Relaxed surfaces of Pt2Ag3 (R-3m)

Miller indices refer to the conventional cell with roughly a = 2.8 Å, c = 35.8 Å. A slab's termination, or an adsorbate's site, needn't be the most stable one. Unless it was free, the lattice is the bulk crystal's, which may come from another functional.

A (0001) slab (3 Ag and 2 Pt atoms), relaxed in RPBE:
5
Lattice="2.859 0 0 -1.4295 2.4759 0 0 0 24.0242" pbc="T T F"
Ag 0 0 7.194
Pt 1.429 0.825 9.609
Ag 0 1.651 12.012
Pt 0 0 14.415
Ag 1.429 0.825 16.831

A (0001) slab with O added as an adsorbate (9 Ag, 1 O and 6 Pt atoms), relaxed in RPBE with the first 9 atoms held:
16
Lattice="0 4.9519 0 -4.2884 2.4759 0 0 0 24.0242" pbc="T T F"
Ag 0 0 5.944
Ag -1.429 2.476 5.944
Ag -2.859 4.952 5.944
Pt -1.429 0.825 8.359
Pt -2.859 3.301 8.359
Pt 0 3.301 8.359
Ag -2.859 1.651 10.762
Ag 0 1.651 10.762
Ag -1.429 4.127 10.762
Pt -4.286 2.474 13.165
Pt -1.432 2.474 13.165
Pt -2.859 4.955 13.165
Ag -1.398 0.807 15.581
Ag -2.859 3.338 15.581
Ag -0.031 3.283 15.581
O -2.859 1.651 16.922

A (0001) slab with O added as an adsorbate (9 Ag, 1 O and 6 Pt atoms), relaxed in RPBE with the first 9 atoms held:
16
Lattice="0 4.9519 0 -4.2884 2.4759 0 0 0 24.0242" pbc="T T F"
Ag 0 0 5.944
Ag -1.429 2.476 5.944
Ag -2.859 4.952 5.944
Pt -1.429 0.825 8.359
Pt -2.859 3.301 8.359
Pt 0 3.301 8.359
Ag -2.859 1.651 10.762
Ag 0 1.651 10.762
Ag -1.429 4.127 10.762
Pt 0 0 13.128
Pt -1.429 2.476 13.185
Pt -2.859 4.952 13.185
Ag -1.442 0.833 15.615
Ag -2.846 3.309 15.615
Ag 0 3.287 15.615
O 0 0 16.995
